Relaxed structures from a DFT study of these cases:
- TaCl5 adsorbed on a full inhibitor layer of (dimethylamino)trimethylsilane (bound by SiMe3(NMe2) → SiC5H14N* + ½ H2; 2.0 per nm²) on bare W(110)
- the reaction TaCl5 → TaCl4* + Cl* at a full inhibitor layer of (dimethylamino)trimethylsilane (bound by SiMe3(NMe2) → SiC5H14N* + ½ H2; 2.0 per nm²) on bare W(110)
- the reaction TaCl5 → TaCl5* (between the inhibitors) at a full inhibitor layer of (dimethylamino)trimethylsilane (bound by SiMe3(NMe2) → SiC5H14N* + ½ H2; 2.0 per nm²) on bare W(110)
- the reaction [C5H14NSi]* + TaCl5 → Cl* + [C5H14NSi]TaCl4* at a full inhibitor layer of (dimethylamino)trimethylsilane (bound by SiMe3(NMe2) → SiC5H14N* + ½ H2; 2.0 per nm²) on bare W(110)
- TaCl5 adsorbed on a full inhibitor layer of (dimethylamino)trimethylsilane (bound by SiMe3(NMe2) → SiC5H14N* + ½ H2; 2.0 per nm²), less one molecule per cell, on bare W(110)
- the reaction TaCl5 → TaCl4* + Cl* at a full inhibitor layer of (dimethylamino)trimethylsilane (bound by SiMe3(NMe2) → SiC5H14N* + ½ H2; 2.0 per nm²), less one molecule per cell, on bare W(110)

They can include metastable forms and reference structures, such as a clean host or a free molecule. Learned potentials proposed many of the starting structures, and made any amorphous part.

A slab (C15Cl5H42N3Si3TaW84), relaxed in r2SCAN+rVV10 with the first 42 atoms held:
153
Lattice="12.9382 0 0 -5.9863 11.47 0 0 0 27.5" pbc="T T F"
W 3.862 0.273 6
W 11.586 0.819 6
W 6.373 1.365 6
W 1.159 1.912 6
W 8.883 2.458 6
W 3.669 3.004 6
W -1.545 3.55 6
W 6.179 4.096 6
W 0.965 4.643 6
W 8.69 5.189 6
W 3.476 5.735 6
W -1.738 6.281 6
W 5.986 6.827 6
W 0.772 7.374 6
W 8.497 7.92 6
W 3.283 8.466 6
W -1.931 9.012 6
W 5.793 9.558 6
W 0.579 10.104 6
W -4.635 10.651 6
W 3.09 11.197 6
W 0 0 8.235
W 7.724 0.546 8.235
W 2.51 1.092 8.235
W 10.235 1.639 8.235
W 5.021 2.185 8.235
W -0.193 2.731 8.235
W 7.531 3.277 8.235
W 2.317 3.823 8.235
W 10.042 4.37 8.235
W 4.828 4.916 8.235
W -0.386 5.462 8.235
W 7.338 6.008 8.235
W 2.124 6.554 8.235
W -3.09 7.101 8.235
W 4.635 7.647 8.235
W -0.579 8.193 8.235
W 7.145 8.739 8.235
W 1.931 9.285 8.235
W -3.283 9.832 8.235
W 4.441 10.378 8.235
W -0.772 10.924 8.235
W -1.546 3.554 10.449
W -1.958 9.024 10.43
W 5.783 9.549 10.448
W 3.859 0.275 10.484
W 11.581 0.81 10.474
W 6.373 1.368 10.472
W 1.159 1.912 10.469
W 8.879 2.448 10.485
W 3.66 2.981 10.478
W 6.187 4.109 10.48
W 0.967 4.653 10.481
W 8.686 5.193 10.483
W 3.477 5.727 10.456
W -1.732 6.272 10.457
W 5.981 6.842 10.458
W 0.781 7.369 10.47
W 8.487 7.909 10.479
W 3.27 8.459 10.496
W 0.581 10.117 10.488
W -4.638 10.67 10.495
W 3.072 11.19 10.506
W 10.275 1.663 12.643
W 5.075 2.189 12.625
W -0.218 2.682 12.602
W 2.328 3.814 12.604
W 10.006 4.399 12.638
W 4.835 4.899 12.585
W -3.097 7.109 12.614
W 4.676 7.635 12.613
W -0.6 8.209 12.609
W 7.134 8.718 12.637
W -3.237 9.872 12.617
W 4.427 10.341 12.648
W -0.738 10.919 12.601
W 6.948 11.444 12.616
W 7.799 0.552 12.744
W 7.521 3.252 12.674
W -0.421 5.508 12.709
W 7.333 5.943 12.725
W 2.158 6.496 12.717
W 2.531 1.06 12.843
W 1.883 9.203 12.794
C 9.49 0.376 14.428
C 1.282 2.766 14.356
C 8.21 4.649 14.425
Cl -4.033 8.508 14.502
H 10.358 1.116 14.564
H 0.172 2.954 14.566
H 9.336 4.565 14.62
H 4.054 10.842 14.591
H 7.834 3.601 14.692
H 1.728 3.753 14.674
H 5.115 1.781 14.841
Ta 0.393 7.445 14.909
N 3.19 0.997 15.228
H 3.864 3.016 15.208
Cl -0.704 5.281 15.246
Cl 2.427 6.149 15.212
H 5.004 7.638 15.277
Cl 1.923 9.28 15.281
H -1.48 10.812 15.284
H -5.516 10.934 15.306
H 5.134 5.878 15.382
C 4.218 2.017 15.454
Si 1.634 1.629 15.779
H 6.832 1.789 15.753
H -3.123 10.462 15.798
C -2.339 11.211 15.833
H 12.334 0.728 15.901
C 5.38 6.805 15.905
C 0.388 0.287 16.024
H 9.872 2.979 15.988
H 6.531 0.082 16.079
Si 7.741 5.462 16.13
N 6.797 6.909 16.124
Si 8.907 0.676 16.265
C 7.089 0.96 16.407
H 6.815 8.978 16.448
H 4.568 1.994 16.492
H 5.888 3.826 16.484
H 5.174 10.489 16.474
H -3.023 6.605 16.582
Cl -1.013 8.364 16.56
C 9.876 2.204 16.758
H 4.81 6.831 16.848
H 10.921 1.942 16.946
C 7.126 8.056 16.947
H -2.033 11.373 16.874
H -5.542 11.343 17.035
C 6.721 4.212 17.073
H 9.937 4.936 17.121
C 9.313 5.826 17.05
H 8.195 8.12 17.134
H 4.359 9.081 17.142
H 2.44 3.463 17.276
C 4.556 10.149 17.303
H 6.784 1.217 17.424
C 1.782 2.597 17.369
H 7.315 3.366 17.412
N 3.32 10.885 17.368
H 0.792 2.973 17.646
H 9.484 2.623 17.689
H 6.608 8.012 17.918
H 6.303 4.712 17.952
H 2.205 9.224 18.045
H 9.078 6.149 18.068
H 2.14 1.975 18.194
H 5.145 10.242 18.227
C 2.393 10.278 18.3
H 1.435 10.791 18.305
H 2.799 10.304 19.319

A slab (C15Cl5H42N3Si3TaW84), relaxed in r2SCAN+rVV10 with the first 42 atoms held:
153
Lattice="12.9382 0 0 -5.9863 11.47 0 0 0 27.5" pbc="T T F"
W 3.862 0.273 6
W 11.586 0.819 6
W 6.373 1.365 6
W 1.159 1.912 6
W 8.883 2.458 6
W 3.669 3.004 6
W -1.545 3.55 6
W 6.179 4.096 6
W 0.965 4.643 6
W 8.69 5.189 6
W 3.476 5.735 6
W -1.738 6.281 6
W 5.986 6.827 6
W 0.772 7.374 6
W 8.497 7.92 6
W 3.283 8.466 6
W -1.931 9.012 6
W 5.793 9.558 6
W 0.579 10.104 6
W -4.635 10.651 6
W 3.09 11.197 6
W 0 0 8.235
W 7.724 0.546 8.235
W 2.51 1.092 8.235
W 10.235 1.639 8.235
W 5.021 2.185 8.235
W -0.193 2.731 8.235
W 7.531 3.277 8.235
W 2.317 3.823 8.235
W 10.042 4.37 8.235
W 4.828 4.916 8.235
W -0.386 5.462 8.235
W 7.338 6.008 8.235
W 2.124 6.554 8.235
W -3.09 7.101 8.235
W 4.635 7.647 8.235
W -0.579 8.193 8.235
W 7.145 8.739 8.235
W 1.931 9.285 8.235
W -3.283 9.832 8.235
W 4.441 10.378 8.235
W -0.772 10.924 8.235
W 3.878 0.272 10.473
W 11.593 0.825 10.478
W 6.374 1.38 10.468
W 1.168 1.919 10.474
W 8.882 2.457 10.491
W 3.67 2.987 10.474
W -1.545 3.548 10.455
W 6.182 4.111 10.476
W 0.957 4.642 10.486
W 8.679 5.186 10.48
W 3.474 5.72 10.461
W -1.751 6.274 10.481
W 5.976 6.829 10.471
W 0.765 7.374 10.476
W 8.486 7.907 10.479
W 3.283 8.463 10.474
W -1.94 9.02 10.463
W 5.808 9.554 10.45
W 0.586 10.112 10.482
W -4.62 10.672 10.475
W 3.086 11.202 10.476
W 0.05 0.048 12.617
W 10.304 1.666 12.626
W 5.083 2.179 12.619
W 2.298 3.839 12.645
W 4.776 4.918 12.614
W -0.477 5.428 12.611
W -3.14 7.089 12.629
W 4.568 7.653 12.605
W -0.574 8.219 12.648
W 7.144 8.777 12.612
W -3.27 9.817 12.61
W -0.707 10.903 12.612
W 7.808 0.522 12.72
W 2.558 1.07 12.733
W -0.161 2.724 12.709
W 7.557 3.26 12.664
W 9.992 4.39 12.716
W 7.286 6.051 12.723
W 2.126 6.578 12.654
W 1.934 9.292 12.661
W 4.441 10.388 12.667
H 5.358 9 13.706
C 9.398 0.394 14.422
C 0.876 3.394 14.605
C 8.941 3.829 14.638
Cl 0.362 6.725 14.56
H 4.139 10.97 14.56
H 10.123 1.249 14.655
H 7.898 3.368 14.716
H 1.884 3.938 14.68
H -2.772 7.359 14.932
H 1.324 9.462 14.933
H 4.758 1.641 14.975
H 2.76 8.305 14.967
N 2.7 1.162 15.082
H 0.259 4.131 15.134
H 5.076 5.709 15.135
N 7.16 6.086 15.101
H 6.787 11.33 15.072
H 9.53 3.086 15.186
H 7.795 8.114 15.216
H -3.91 10.612 15.299
H -2.157 10.863 15.315
H 3.704 3.025 15.356
H 6.087 4.266 15.382
H 6.044 7.848 15.374
C 3.861 1.962 15.534
C 2.102 8.961 15.549
H 6.177 0.249 15.644
C 5.993 5.327 15.614
C 7.026 7.46 15.641
C -3.113 11.273 15.648
Si 1.184 1.935 15.712
Si 8.707 5.346 15.689
C -2.92 6.664 15.782
C -0.107 0.601 15.885
H 11.852 1.077 15.951
H -1.951 6.194 15.962
Si 8.599 0.166 16.149
H 6.847 1.821 16.068
H 4.886 10.133 16.174
C 6.861 0.756 16.32
N 2.773 9.86 16.468
H 4.065 1.789 16.597
H -3.122 7.309 16.644
H 4.379 8.49 16.577
H 5.882 5.462 16.696
H 7.115 7.464 16.737
H -3.114 11.299 16.747
H 0.067 0.044 16.813
C 4.193 9.539 16.777
Cl -0.587 9.4 16.959
Cl 2.966 6.527 17.186
H 6.516 0.629 17.349
H 9.531 2.094 17.365
Ta 1.371 8.245 17.426
C 9.559 1.011 17.508
C 1.485 2.555 17.455
H 2.152 3.419 17.489
C 8.466 4.817 17.477
H 10.599 0.71 17.604
H 7.787 3.969 17.589
H 4.383 9.737 17.832
H 0.527 2.885 17.871
H 9.438 4.522 17.886
H 1.878 1.785 18.125
H 8.099 5.63 18.109
Cl -0.026 6.537 18.252
H 9.059 0.796 18.458
Cl 2.038 9.215 19.412

A slab (C10Cl5H28N2Si2TaW84), relaxed in r2SCAN+rVV10 with the first 42 atoms held:
132
Lattice="12.9382 0 0 -5.9863 11.47 0 0 0 25" pbc="T T F"
W 3.862 0.273 6
W 11.586 0.819 6
W 6.373 1.365 6
W 1.159 1.912 6
W 8.883 2.458 6
W 3.669 3.004 6
W -1.545 3.55 6
W 6.179 4.096 6
W 0.965 4.643 6
W 8.69 5.189 6
W 3.476 5.735 6
W -1.738 6.281 6
W 5.986 6.827 6
W 0.772 7.374 6
W 8.497 7.92 6
W 3.283 8.466 6
W -1.931 9.012 6
W 5.793 9.558 6
W 0.579 10.104 6
W -4.635 10.651 6
W 3.09 11.197 6
W 0 0 8.235
W 7.724 0.546 8.235
W 2.51 1.092 8.235
W 10.235 1.639 8.235
W 5.021 2.185 8.235
W -0.193 2.731 8.235
W 7.531 3.277 8.235
W 2.317 3.823 8.235
W 10.042 4.37 8.235
W 4.828 4.916 8.235
W -0.386 5.462 8.235
W 7.338 6.008 8.235
W 2.124 6.554 8.235
W -3.09 7.101 8.235
W 4.635 7.647 8.235
W -0.579 8.193 8.235
W 7.145 8.739 8.235
W 1.931 9.285 8.235
W -3.283 9.832 8.235
W 4.441 10.378 8.235
W -0.772 10.924 8.235
W 6.372 1.385 10.447
W 3.874 0.257 10.458
W 11.584 0.828 10.483
W 1.144 1.893 10.482
W 8.883 2.46 10.488
W 3.672 3.007 10.464
W -1.542 3.544 10.472
W 6.184 4.114 10.475
W 0.955 4.622 10.489
W 8.687 5.186 10.487
W 3.471 5.733 10.456
W -1.744 6.265 10.472
W 5.981 6.83 10.462
W 0.778 7.381 10.482
W 8.499 7.924 10.496
W 3.273 8.465 10.468
W -1.936 9.008 10.464
W 5.805 9.558 10.45
W 0.583 10.106 10.488
W -4.617 10.662 10.482
W 3.072 11.182 10.47
W 2.56 1.085 12.621
W 10.239 1.634 12.614
W 5.08 2.216 12.63
W 2.323 3.85 12.605
W 4.811 4.942 12.604
W -0.406 5.456 12.614
W 2.122 6.538 12.624
W -3.092 7.092 12.617
W 4.59 7.657 12.6
W -0.595 8.181 12.615
W 7.12 8.739 12.582
W 4.382 10.339 12.586
W -0.733 10.899 12.575
W 12.913 0.007 12.72
W 7.748 0.513 12.651
W 7.549 3.257 12.664
W 10.002 4.379 12.706
W 7.313 6.046 12.746
W -0.203 2.699 12.774
W 1.876 9.213 12.812
W -3.275 9.832 12.771
C 9.318 0.252 14.305
H 4.02 10.818 14.509
C 8.979 3.754 14.625
H 7.947 3.268 14.711
H 9.916 1.053 14.808
Cl 3.663 1.993 14.886
Ta 1.384 0.972 14.98
H 5.117 5.732 15.138
N 7.211 6.041 15.116
H -2.73 7.235 15.092
H 9.589 3.015 15.161
N 1.892 9.306 15.178
Cl -3.242 10.236 15.231
Cl 6.502 10.901 15.193
Cl -0.039 2.92 15.284
H 6.173 7.869 15.309
H 7.941 8.037 15.294
H -0.24 9.358 15.326
H 5.678 0.162 15.397
H 6.07 4.254 15.381
H 2.805 7.416 15.433
H 0.496 7.755 15.506
H 3.936 8.775 15.462
C 6.017 5.317 15.62
Si 2.141 11.061 15.637
Si 8.729 5.239 15.724
C 7.113 7.423 15.65
C 2.947 8.444 15.78
C 0.605 8.815 15.75
C -2.848 6.503 15.904
C 6.512 0.417 16.049
H 6.634 1.502 15.985
H -1.89 5.981 15.988
H 5.912 5.443 16.704
H 7.117 7.423 16.749
H -3.009 7.078 16.822
H 0.597 8.928 16.842
H 2.887 8.466 16.874
H 6.235 0.167 17.079
H 4.147 10.755 17.136
C 3.131 11.142 17.226
Cl 1.665 1.022 17.399
H 9.195 0.726 17.515
H 7.692 3.804 17.508
C 8.418 4.618 17.469
H 9.363 4.234 17.866
H 2.63 10.624 18.048
H 8.084 5.406 18.148

A slab (C10Cl5H28N2Si2TaW84), relaxed in r2SCAN+rVV10 with the first 42 atoms held:
132
Lattice="12.9382 0 0 -5.9863 11.47 0 0 0 25" pbc="T T F"
W 3.862 0.273 6
W 11.586 0.819 6
W 6.373 1.365 6
W 1.159 1.912 6
W 8.883 2.458 6
W 3.669 3.004 6
W -1.545 3.55 6
W 6.179 4.096 6
W 0.965 4.643 6
W 8.69 5.189 6
W 3.476 5.735 6
W -1.738 6.281 6
W 5.986 6.827 6
W 0.772 7.374 6
W 8.497 7.92 6
W 3.283 8.466 6
W -1.931 9.012 6
W 5.793 9.558 6
W 0.579 10.104 6
W -4.635 10.651 6
W 3.09 11.197 6
W 0 0 8.235
W 7.724 0.546 8.235
W 2.51 1.092 8.235
W 10.235 1.639 8.235
W 5.021 2.185 8.235
W -0.193 2.731 8.235
W 7.531 3.277 8.235
W 2.317 3.823 8.235
W 10.042 4.37 8.235
W 4.828 4.916 8.235
W -0.386 5.462 8.235
W 7.338 6.008 8.235
W 2.124 6.554 8.235
W -3.09 7.101 8.235
W 4.635 7.647 8.235
W -0.579 8.193 8.235
W 7.145 8.739 8.235
W 1.931 9.285 8.235
W -3.283 9.832 8.235
W 4.441 10.378 8.235
W -0.772 10.924 8.235
W -1.559 3.565 10.448
W 3.876 0.266 10.461
W 11.587 0.829 10.482
W 6.371 1.378 10.453
W 1.165 1.909 10.477
W 8.878 2.457 10.476
W 3.665 2.985 10.474
W 6.18 4.114 10.478
W 0.951 4.632 10.479
W 8.683 5.187 10.489
W 3.467 5.716 10.471
W -1.746 6.272 10.474
W 5.978 6.834 10.462
W 0.776 7.375 10.488
W 8.484 7.912 10.481
W 3.28 8.468 10.472
W -1.933 9.008 10.46
W 5.811 9.568 10.459
W 0.583 10.106 10.489
W -4.623 10.674 10.48
W 3.074 11.18 10.474
W 10.226 1.62 12.608
W 5.101 2.175 12.592
W 4.83 4.917 12.604
W 2.122 6.544 12.606
W -3.108 7.088 12.63
W 4.591 7.663 12.592
W -0.597 8.182 12.621
W 7.128 8.772 12.599
W -3.279 9.791 12.601
W 4.409 10.347 12.596
W -0.737 10.902 12.583
W 7.761 0.503 12.662
W 2.574 1.063 12.727
W -0.246 2.735 12.656
W 7.558 3.256 12.656
W 2.338 3.765 12.732
W 9.963 4.373 12.696
W -0.381 5.486 12.662
W 7.292 6.069 12.733
W 0.043 0.058 12.773
W 1.874 9.221 12.828
C 9.398 0.249 14.312
H 4.156 10.848 14.516
C 8.897 3.809 14.633
H 7.872 3.316 14.72
H 9.974 1.081 14.8
Cl -0.702 4.132 14.791
Ta 1.023 2.057 14.923
H -2.807 7.304 15.036
H 5.047 5.805 15.081
N 7.141 6.108 15.095
Cl 3.029 0.717 15.199
H 9.52 3.078 15.166
Cl 2.499 4.028 15.215
N 1.889 9.331 15.194
Cl 6.827 11.331 15.24
H 5.993 4.323 15.348
H 6.092 7.934 15.267
H 7.858 8.109 15.251
H 5.872 0.465 15.417
H 2.664 7.38 15.442
H -0.225 9.555 15.385
H 0.372 7.891 15.498
H 3.89 8.656 15.452
C 5.938 5.387 15.58
C 7.033 7.494 15.616
Si 8.652 5.307 15.717
Si 2.251 11.067 15.66
C 2.886 8.395 15.785
C 0.577 8.929 15.776
C -2.961 6.613 15.882
C 6.7 0.545 16.12
H -1.998 6.14 16.078
H 6.966 1.605 16.176
H 5.809 5.517 16.661
H -3.206 7.245 16.743
H 7.034 7.505 16.714
H 2.84 8.419 16.879
H 0.602 9.002 16.871
H 6.362 0.234 17.114
H 4.271 10.602 17.086
C 3.289 11.061 17.219
Cl 0.463 2.297 17.268
H 9.448 0.631 17.513
H 7.618 3.905 17.527
C 8.347 4.715 17.471
H 9.292 4.333 17.869
H 8.019 5.515 18.14
H 2.785 10.57 18.056

A slab (C10Cl5H28N2Si2TaW84), relaxed in r2SCAN+rVV10 with the first 42 atoms held:
132
Lattice="12.9382 0 0 -5.9863 11.47 0 0 0 25" pbc="T T F"
W 3.862 0.273 6
W 11.586 0.819 6
W 6.373 1.365 6
W 1.159 1.912 6
W 8.883 2.458 6
W 3.669 3.004 6
W -1.545 3.55 6
W 6.179 4.096 6
W 0.965 4.643 6
W 8.69 5.189 6
W 3.476 5.735 6
W -1.738 6.281 6
W 5.986 6.827 6
W 0.772 7.374 6
W 8.497 7.92 6
W 3.283 8.466 6
W -1.931 9.012 6
W 5.793 9.558 6
W 0.579 10.104 6
W -4.635 10.651 6
W 3.09 11.197 6
W 0 0 8.235
W 7.724 0.546 8.235
W 2.51 1.092 8.235
W 10.235 1.639 8.235
W 5.021 2.185 8.235
W -0.193 2.731 8.235
W 7.531 3.277 8.235
W 2.317 3.823 8.235
W 10.042 4.37 8.235
W 4.828 4.916 8.235
W -0.386 5.462 8.235
W 7.338 6.008 8.235
W 2.124 6.554 8.235
W -3.09 7.101 8.235
W 4.635 7.647 8.235
W -0.579 8.193 8.235
W 7.145 8.739 8.235
W 1.931 9.285 8.235
W -3.283 9.832 8.235
W 4.441 10.378 8.235
W -0.772 10.924 8.235
W 11.57 0.835 10.448
W 5.804 9.553 10.445
W 3.864 0.253 10.469
W 6.369 1.383 10.452
W 1.154 1.906 10.479
W 8.877 2.468 10.482
W 3.674 2.995 10.453
W -1.537 3.555 10.476
W 6.184 4.122 10.475
W 0.954 4.622 10.503
W 8.686 5.188 10.485
W 3.465 5.728 10.473
W -1.753 6.265 10.469
W 5.985 6.834 10.465
W 0.774 7.377 10.496
W 8.495 7.921 10.496
W 3.275 8.465 10.475
W -1.933 9.009 10.478
W 0.579 10.107 10.485
W -4.607 10.652 10.463
W 3.074 11.181 10.467
W 7.752 0.518 12.646
W 10.241 1.62 12.592
W 5.077 2.198 12.58
W 2.323 3.816 12.634
W 4.83 4.925 12.609
W 2.155 6.593 12.647
W -3.097 7.073 12.616
W 4.596 7.658 12.601
W -0.603 8.195 12.612
W 7.109 8.769 12.62
W 4.408 10.355 12.614
W -0.736 10.92 12.597
W 6.943 11.46 12.619
W 2.547 1.103 12.653
W 7.565 3.256 12.657
W 10.002 4.368 12.725
W -0.433 5.416 12.654
W 7.313 6.056 12.74
W -0.238 2.65 12.768
W 1.869 9.218 12.817
W -3.287 9.832 12.775
C 9.351 0.281 14.307
C 8.962 3.739 14.639
Cl 1.338 5.251 14.566
H 4.071 10.87 14.555
H 7.946 3.219 14.705
H 9.901 1.092 14.836
Ta 0.995 0.25 14.966
Cl 2.975 1.702 15.104
H 5.069 5.678 15.055
N 7.16 6 15.105
H -2.741 7.155 15.125
H 5.53 0.123 15.211
H 9.588 3.01 15.17
N 1.893 9.354 15.181
H 6.028 4.202 15.325
H 6.105 7.821 15.3
H 7.87 7.993 15.329
H -0.236 9.307 15.302
Cl -3.316 9.933 15.32
Cl -0.232 2.359 15.363
H 2.937 7.546 15.508
H 0.57 7.743 15.533
H 3.966 8.982 15.53
C 5.959 5.262 15.564
Si 2.039 11.133 15.55
Si 8.668 5.203 15.743
C 7.037 7.372 15.655
C 0.628 8.812 15.748
H 6.417 1.51 15.799
C 2.994 8.587 15.829
C 6.342 0.422 15.879
C -2.903 6.452 15.953
H -1.961 5.909 16.077
Cl 6.481 10.575 16.405
H 5.81 5.388 16.643
H 7.015 7.359 16.754
H 0.6 8.951 16.837
H 6.05 0.175 16.907
H -3.08 7.051 16.852
H 2.905 8.64 16.92
H 3.918 11.005 17.226
C 2.883 11.346 17.213
H 8.873 0.946 17.449
H 7.584 3.763 17.496
C 8.312 4.578 17.479
H 9.245 4.191 17.901
H 2.334 10.845 18.015
H 7.959 5.364 18.152
